Relaxed structures: BaSn0.25Ti0.75O3/K0.5Na0.5TaO3 on K0.5Na0.5TaO3(001)

Each layer is strained to the substrate's lattice, and an alloy is one ordered cell. In a superlattice, the layers' middles were held while the interfaces relaxed.

Bulk K0.5Na0.5TaO3, strained in its (001) plane, started from a⁻a⁻c⁻ tilts (K0.5Na0.5TaO3), relaxed in r2SCAN:
{"group": "P2/c", "cell": {"a": 5.567, "b": 5.567, "c": 7.955, "beta": 90.0}, "sites": [["K", "2e", 0, 0.5, 0.25], ["Na", "2f", 0.5, 0.0003, 0.75], ["O", "2e", 0, 0.0003, 0.75], ["O", "2f", 0.5, 0.4995, 0.75], ["O", "4g", 0.2414, 0.2586, 0.0001], ["O", "4g", 0.2629, 0.2371, 0.4998], ["Ta", "2a", 0, 0, 0], ["Ta", "2b", 0.5, 0.5, 0]]}

A superlattice of the two layers (11 Ba, 7 K, 6 Na, 72 O, 3 Sn, 13 Ta and 8 Ti atoms), relaxed in r2SCAN:
120
Lattice="5.567 0 0 0 5.567 0 -0.0001 -0.0002 48.396" pbc="T T T"
O 1.427 1.403 0.066
O 4.172 1.434 0.068
O 1.396 4.134 0.071
O 4.14 4.165 0.084
O 0.002 0.002 2.144
Ba 2.784 0 2.126
Ba 0 2.784 2.12
O 2.782 2.781 2.096
Ti 0 0.001 4.103
O 1.394 1.395 4.124
O 4.172 1.393 4.122
Ti 2.783 2.784 4.132
O 1.396 4.174 4.122
O 4.174 4.172 4.121
O 0 0 6.102
Ba 2.784 0 6.129
Ba 0 2.784 6.128
O 2.784 2.784 6.138
Sn 0 0 8.199
O 1.427 1.428 8.199
O 4.139 1.427 8.199
Ti 2.783 2.783 8.199
O 1.428 4.14 8.199
O 4.14 4.139 8.199
O 0 0 10.308
Ba 2.783 0 10.281
Ba 0 2.783 10.281
O 2.783 2.783 10.274
Ti 0 0 12.298
O 1.392 1.392 12.298
O 4.175 1.392 12.298
Ti 2.783 2.783 12.298
O 1.392 4.175 12.298
O 4.175 4.175 12.298
O 0 0 14.288
Ba 2.783 0 14.315
Ba 0 2.783 14.315
O 2.783 2.783 14.322
Ti 2.783 2.783 16.349
Sn 0 0 16.407
O 1.43 1.43 16.386
O 4.136 1.43 16.386
O 1.43 4.137 16.386
O 4.136 4.137 16.387
O 0 0 18.497
Ba 2.783 0 18.507
Ba 0 2.783 18.477
O 2.783 2.783 18.491
Ti 2.784 2.785 20.426
Ti 0 0.001 20.512
O 1.381 1.399 20.484
O 4.184 1.399 20.483
O 1.382 4.166 20.482
O 4.185 4.165 20.481
K 2.783 0 22.429
Ba 0 2.783 22.423
O 5.564 5.564 22.54
O 2.786 2.787 22.564
Ta 0.001 0 24.544
O 1.388 1.391 24.534
O 4.203 1.415 24.549
Ta 2.784 2.782 24.512
O 1.364 4.149 24.55
O 4.182 4.172 24.554
O 0.01 0.014 26.528
O 2.77 2.772 26.532
K 2.785 5.565 26.528
Na 0.004 2.779 26.589
O 1.334 1.447 28.541
O 4.145 1.358 28.516
Ta 2.785 2.783 28.505
O 4.234 4.117 28.492
O 1.423 4.207 28.514
Ta 0 5.565 28.52
K 2.781 0.002 30.502
O 2.808 2.802 30.504
Na 5.563 2.786 30.507
O 5.55 5.539 30.503
Ta 0 0 32.488
O 1.344 1.439 32.451
O 4.151 1.368 32.486
Ta 2.783 2.783 32.488
O 4.223 4.127 32.526
O 1.416 4.199 32.49
O 0.02 0.032 34.477
Na 0.003 2.78 34.477
O 2.754 2.761 34.477
K 2.786 5.564 34.477
O 4.223 4.127 36.428
Ta 0 0 36.465
O 1.344 1.439 36.502
O 4.151 1.368 36.467
Ta 2.783 2.783 36.465
O 1.416 4.199 36.463
K 2.781 0.003 38.454
O 2.813 2.806 38.454
Na 5.564 2.787 38.454
O 5.547 5.534 38.454
O 1.422 1.363 40.407
O 4.229 1.447 40.434
Ta 2.784 2.784 40.423
O 1.338 4.119 40.438
Ta 5.566 5.566 40.444
O 4.144 4.204 40.467
O 0.013 0.021 42.419
K 2.783 0 42.414
Na 0.001 2.781 42.405
O 2.764 2.767 42.418
Ta 5.566 0.001 44.424
O 4.11 1.335 44.404
O 1.306 1.485 44.42
Ta 2.781 2.784 44.375
O 4.26 4.083 44.377
O 1.457 4.234 44.399
Na 5.561 2.793 46.283
K 2.781 0.002 46.406
O 2.796 2.793 46.404
O 5.558 5.548 46.355
Ta 2.784 2.785 48.348
Sn 0 0 48.384
